Relaxed surfaces of ScPt2In7 (I4/mmm)

Miller indices refer to the conventional cell with roughly a = 4.5 Å, c = 21.5 Å. A slab's termination, or an adsorbate's site, needn't be the most stable one. Unless it was free, the lattice is the bulk crystal's, which may come from another functional.

A (103) slab (42 In, 12 Pt and 6 Sc atoms), relaxed in r2SCAN:
60
Lattice="9.1026 0 0 -2.2757 12.6835 0 0 0 26.4073" pbc="T T F"
Sc 0.003 0.212 7.84
In 2.282 9.546 7.986
In 6.833 9.704 8.012
In 2.383 2.011 8.308
In 6.728 2.028 8.319
In 4.594 5.78 8.644
In -0.037 5.74 8.684
In 0.054 11.526 9.232
In 4.495 11.525 9.223
Pt 2.269 7.125 9.312
Pt 6.839 7.252 9.321
Pt -0.01 3.019 9.393
Pt 4.557 3.147 9.453
In 0.015 8.58 10.04
In 4.542 8.564 10.029
In 2.251 4.422 10.291
In 6.842 4.458 10.331
In 4.549 0.614 10.408
In 0.005 0.605 10.652
Sc 2.292 10.275 11.422
Sc 6.814 10.205 11.466
In 6.83 7.141 11.985
In 2.274 7.168 11.958
In -0.012 3.275 12.242
In 4.561 3.262 12.247
In 0.004 12.105 12.408
In 4.55 12.115 12.416
Pt 2.273 4.668 13.058
Pt 4.549 0.669 13.244
Pt 6.829 4.665 13.163
In 0 9.009 13.204
In 4.551 9.009 13.204
Pt 0.003 0.666 13.349
In -0.004 5.913 13.999
In 4.552 5.902 13.991
In 2.287 2.06 14.165
In 6.817 2.072 14.16
In 6.829 10.849 14.449
In 2.273 10.877 14.422
Sc 2.288 7.812 14.941
Sc 6.81 7.743 14.986
In 2.271 4.729 15.756
In 6.829 4.721 15.999
In 0.025 0.913 16.116
In 4.537 0.876 16.076
In -0.015 9.438 16.367
In 4.561 9.454 16.378
Pt 6.821 2.188 16.954
Pt 2.286 2.315 17.014
Pt 2.264 10.766 17.086
Pt 6.833 10.893 17.095
In -0.054 6.492 17.175
In 4.608 6.493 17.184
In 0.037 12.278 17.723
In 4.508 12.238 17.763
In -0.108 3.323 18.099
In 4.65 3.307 18.088
In 2.269 8.313 18.396
In 6.82 8.472 18.421
Sc 2.272 5.122 18.567

A (103) slab (21 In, 6 Pt and 3 Sc atoms), relaxed in r2SCAN with the first 10 atoms held:
30
Lattice="4.5513 0 0 -2.2757 12.6835 0 0 0 25.6697" pbc="T T F"
In 2.276 2.261 11.286
In 2.276 11.064 11.507
In 0 7.182 11.729
Pt 0 12.452 12.394
In 0 4.109 12.466
Pt 2.276 8.45 12.538
In 0 1.036 13.204
In 0 9.839 13.425
In 2.276 5.957 13.646
Sc 2.276 2.884 14.384
In 2.274 4.709 7.258
In 0.001 9.762 7.784
In 0.001 0.878 7.9
In -0.007 6.594 8.493
Pt 2.276 2.285 8.621
Pt 2.275 10.918 8.746
In 0 3.659 9.333
In -0.001 12.29 9.614
In 2.273 8.34 9.682
Sc 2.275 5.336 10.703
In 0.004 12.464 15.076
In 2.277 8.697 15.369
In 0.001 4.578 15.669
Pt 2.276 5.924 16.324
Pt 0.001 10.062 16.301
In 0.002 1.615 16.369
In -0.002 7.382 16.978
In 2.276 11.051 17.456
In 2.275 3.494 17.72
Sc 2.276 0.356 17.882

A (001) slab (14 In, 4 Pt and 2 Sc atoms), relaxed in r2SCAN with the first 6 atoms held:
20
Lattice="6.4365 0 0 0 6.4365 0 0 0 23.3965" pbc="T T F"
In 1.609 1.609 10.602
In 4.827 1.609 10.602
In 1.609 4.827 10.602
In 4.827 4.827 10.602
Pt 3.218 0 12.249
Pt 0 3.218 12.249
In 4.299 1.081 7.565
In 1.081 2.138 7.565
In 5.356 4.299 7.565
In 2.138 5.356 7.565
Pt 0 0 8.887
Pt 3.218 3.218 8.887
In 1.61 1.609 13.755
In 4.828 1.61 13.755
In 1.609 4.827 13.755
In 4.827 4.828 13.755
Sc 3.218 0 15.731
Sc 0 3.218 15.731
In 0 0 16.011
In 3.218 3.218 16.011

A (105) slab (56 In, 16 Pt and 8 Sc atoms), relaxed in r2SCAN:
80
Lattice="9.1026 0 0 -2.2757 15.6118 0 0 0 27.3651" pbc="T T F"
In 4.548 10.773 7.474
In 0.001 7.329 7.579
In 0.002 10.475 7.629
In 2.296 14.319 8.485
In 6.803 14.318 8.478
In 2.237 2.572 8.696
In 6.862 2.596 8.716
Pt 2.277 11.563 8.679
Pt 6.825 11.562 8.679
In 6.731 8.806 8.836
In 2.372 8.804 8.854
Sc 2.101 5.675 9.152
Sc 6.999 5.678 9.158
Pt 0.002 15.534 9.481
Pt 4.548 15.581 9.521
In -0.001 12.682 9.805
In 4.551 12.701 9.864
In 4.544 4.087 10.309
In 4.545 7.237 10.293
In 0.012 1.004 10.529
In 4.54 1.079 10.479
In 0.007 3.973 10.517
In 0.005 7.268 10.628
In 2.268 10.91 11.358
In 6.835 10.915 11.353
Pt 2.32 8.158 11.7
Pt 6.781 8.16 11.669
In 6.781 5.495 12.145
In 0.011 14.804 12.061
In 4.544 14.804 12.084
Sc 6.828 2.339 12.23
In 2.324 5.486 12.151
Sc 2.272 2.341 12.251
Pt -0.004 12.096 12.556
Pt 4.556 12.077 12.567
In -0.007 9.3 12.893
In 4.556 9.273 12.873
In -0.001 0.677 13.704
In 4.553 0.693 13.661
In -0.003 3.893 13.688
In 4.554 3.887 13.668
In 2.279 13.088 13.677
In 6.824 13.094 13.698
In 2.282 7.681 14.472
In 6.822 7.708 14.492
Pt 2.28 4.886 14.809
Pt 6.823 4.905 14.798
Sc 0.003 14.641 15.114
Sc 4.55 14.643 15.135
In -0.048 11.495 15.214
In 4.597 11.486 15.22
In 2.265 2.178 15.304
In 6.834 2.178 15.281
Pt -0.044 8.823 15.665
Pt 4.597 8.821 15.696
In 0.008 6.071 16.007
In 4.543 6.066 16.012
In 2.271 9.714 16.737
In 4.539 0.366 16.836
In 2.269 13.009 16.848
In 0.012 0.291 16.886
In 6.833 9.745 17.072
In 6.834 12.895 17.056
In 6.827 4.28 17.501
In 2.277 4.3 17.56
Pt 6.83 1.4 17.844
Pt 2.274 1.447 17.884
Sc 0.174 11.306 18.213
Sc 4.38 11.304 18.207
In -0.097 8.177 18.511
In 4.647 8.176 18.53
In 4.516 14.385 18.649
Pt -0.001 5.419 18.686
Pt 4.553 5.419 18.686
In 0.039 14.409 18.669
In -0.02 2.662 18.88
In 4.575 2.664 18.887
In 2.273 6.506 19.736
In 2.275 9.653 19.786
In 6.83 6.209 19.892

A (101) slab (21 In, 6 Pt and 3 Sc atoms), relaxed in r2SCAN with the first 10 atoms held:
30
Lattice="4.5513 0 0 -2.2757 10.929 0 0 0 27.5984" pbc="T T F"
In 2.276 7.363 11.902
In 0 9.507 12.358
In 0 0.723 12.815
In 0 3.806 13.471
Pt 2.276 5.418 13.814
In 0 6.889 14.127
Sc 2.276 9.034 14.584
In 2.276 0.249 15.041
Pt 0 1.721 15.354
In 2.276 3.332 15.697
In 2.28 8.36 7.292
In 0 10.521 7.816
In -0.001 1.66 8.166
In 0.002 4.844 9.087
Pt 2.278 6.429 9.386
In 0.002 7.962 9.561
Sc 2.277 9.99 10.317
In 2.276 1.183 10.477
Pt 0.001 2.652 10.853
In 2.276 4.256 11.23
In 2.276 6.375 16.375
In -0.001 8.497 16.844
In 2.275 10.644 17.217
In -0.001 2.926 17.883
Pt 2.275 4.509 18.319
Sc 2.274 8.039 18.883
In -0.001 5.875 19.03
Pt -0.001 0.641 19.644
In 2.274 2.203 19.837
In -0.001 10.005 19.83

A (116) slab (35 In, 10 Pt and 5 Sc atoms), relaxed in r2SCAN:
50
Lattice="6.4365 0 0 0 14.4041 0 0 0 25.0046" pbc="T T F"
In 1.646 0.959 7.253
In 4.791 0.959 7.253
In 0 3.651 7.542
In 1.638 6.393 7.73
In 4.799 6.393 7.73
In 1.493 10.892 7.834
In 4.944 10.892 7.834
Pt 0 13.282 7.836
Sc 3.218 3.634 7.874
Pt 0 8.563 7.947
In 1.661 13.246 9.884
In 4.776 13.246 9.884
Pt 3.218 10.954 10.001
In 3.218 1.526 10.112
In 1.637 8.608 10.113
In 4.799 8.608 10.113
Pt 3.218 6.346 10.168
Sc 0 1.481 10.281
In 1.543 4.224 10.328
In 4.893 4.224 10.328
In 1.62 10.971 12.196
In 4.817 10.971 12.196
Pt 0 8.779 12.403
In 1.621 6.506 12.502
In 4.815 6.506 12.502
In 0 13.708 12.502
Sc 3.218 13.708 12.502
Pt 0 4.233 12.601
In 1.62 2.041 12.808
In 4.817 2.041 12.808
In 1.543 8.788 14.677
In 4.893 8.788 14.677
Sc 0 11.531 14.724
Pt 3.218 6.666 14.837
In 1.637 4.404 14.892
In 4.799 4.404 14.892
In 3.218 11.487 14.892
Pt 3.218 2.059 15.004
In 1.661 14.171 15.121
In 4.776 14.171 15.121
Pt 0 4.45 17.058
Sc 3.218 9.379 17.131
In 1.493 2.12 17.171
In 4.944 2.12 17.171
Pt 0 14.135 17.169
In 1.638 6.62 17.274
In 4.799 6.62 17.274
In 0 9.362 17.462
In 1.646 12.053 17.751
In 4.791 12.053 17.751

A (102) slab (35 In, 10 Pt and 5 Sc atoms), relaxed in r2SCAN with the first 20 atoms held:
50
Lattice="4.5513 0 0 0 23.236 0 0 0 26.2279" pbc="T T F"
In 2.276 1.352 11.638
Sc 2.276 7.161 11.638
In 2.276 12.97 11.638
In 2.276 18.779 11.638
Pt 0 14.486 12.283
In 0 9.178 12.497
In 0 20.796 12.497
In 2.276 4.251 12.872
In 2.276 15.869 12.872
Pt 2.276 10.562 13.086
In 0 0.46 13.731
In 0 6.269 13.731
In 0 12.078 13.731
Sc 0 17.887 13.731
Pt 2.276 1.976 14.377
In 2.276 8.287 14.59
In 2.276 19.905 14.59
In 0 3.36 14.966
In 0 14.978 14.966
Pt 0 21.289 15.18
Sc 2.276 9.107 7.757
In 0 11.105 7.837
In 2.276 14.822 7.826
Pt 0 16.316 8.301
In 2.276 6.026 8.426
In 2.276 17.897 8.405
Pt 2.276 12.25 8.844
In 0 8.09 9.449
In 0 13.718 9.563
Sc 0 19.652 9.727
In 0 2.323 9.792
In 2.276 21.832 10.029
Pt 2.276 3.874 10.216
In 2.276 10.094 10.446
In 0 5.301 10.646
In 0 16.786 10.844
Pt 0 23.046 10.958
Sc 2.276 5.386 15.62
In 2.276 11.171 15.826
In 2.276 22.788 15.825
In 2.276 16.986 15.912
Pt 0 12.66 16.423
In 0 7.187 16.769
In 0 19.087 16.848
In 2.276 14.037 17.123
In 2.276 2.405 17.207
Pt 2.276 8.665 17.228
In 0 10.172 17.692
In 0 4.345 17.943
In 2.276 6.405 18.924

A (100) slab (35 In, 10 Pt and 5 Sc atoms), relaxed in r2SCAN:
50
Lattice="4.5513 0 0 0 21.3788 0 0 0 24.0026" pbc="T T F"
In 2.276 2.108 7.07
In 2.276 19.271 7.07
In 2.276 8.507 7.218
In 2.276 12.872 7.218
In 0 10.689 7.292
In 2.276 5.212 7.55
In 2.276 16.167 7.55
Sc 0 0 7.624
Pt 0 3.594 7.558
Pt 0 17.784 7.558
In 0 8.578 9.585
In 0 12.801 9.585
In 2.276 0 9.693
In 0 5.409 9.714
Pt 2.276 7.054 9.681
Pt 2.276 14.325 9.681
In 0 15.97 9.714
In 0 2.182 9.758
In 0 19.197 9.758
Sc 2.276 10.689 9.893
Sc 0 0 12.001
In 2.276 2.204 12.001
Pt 0 3.74 12.001
In 2.276 5.382 12.001
In 2.276 8.466 12.001
In 0 10.689 12.001
In 2.276 12.913 12.001
In 2.276 15.996 12.001
Pt 0 17.639 12.001
In 2.276 19.175 12.001
Sc 2.276 10.689 14.109
In 0 2.182 14.245
In 0 19.197 14.245
In 2.276 0 14.31
In 0 5.409 14.288
Pt 2.276 7.054 14.322
Pt 2.276 14.325 14.322
In 0 15.97 14.288
In 0 8.578 14.417
In 0 12.801 14.417
Sc 0 0 16.379
Pt 0 3.594 16.445
Pt 0 17.784 16.445
In 2.276 5.212 16.453
In 2.276 16.167 16.453
In 0 10.689 16.71
In 2.276 8.507 16.784
In 2.276 12.872 16.784
In 2.276 2.108 16.932
In 2.276 19.271 16.932

A (114) slab (28 In, 8 Pt and 4 Sc atoms), relaxed in r2SCAN:
40
Lattice="6.4365 0 0 3.2183 12.4777 0 0 0 25.9281" pbc="T T F"
In 5.048 5.315 7.873
In 4.661 0.969 8.269
Pt 6.308 3.029 8.259
In 1.526 0.949 8.489
In 3.157 10.788 8.568
In 4.85 8.242 8.801
In 7.952 8.132 8.881
Sc 6.397 10.837 8.978
Pt 3.246 6.196 9.697
In 1.68 3.894 10.046
In 4.785 3.643 10.42
Pt 3.187 1.478 10.722
In 8.11 11.896 11.232
In 4.78 11.847 11.323
In 6.454 9.194 11.566
Sc 3.248 9.136 11.689
In 4.891 6.496 11.768
In 8.062 6.479 11.818
Pt 6.478 4.352 12.452
In 1.603 2.141 12.871
In 4.833 2.036 13.057
Pt 3.176 12.303 13.476
In 8.029 10.176 14.11
Sc 6.407 7.519 14.239
In 4.764 10.159 14.16
In 3.201 7.461 14.362
In 4.874 4.808 14.605
In 1.545 4.759 14.696
Pt 3.25 2.699 15.206
In 1.651 0.534 15.508
In 4.756 0.283 15.882
Pt 6.409 10.458 16.231
Sc 3.258 5.818 16.95
In 8.139 8.523 17.047
In 4.804 8.413 17.127
In 4.91 3.228 17.439
In 6.498 5.867 17.36
Pt 6.565 1.148 17.669
In 1.775 3.208 17.659
In 4.607 11.34 18.055
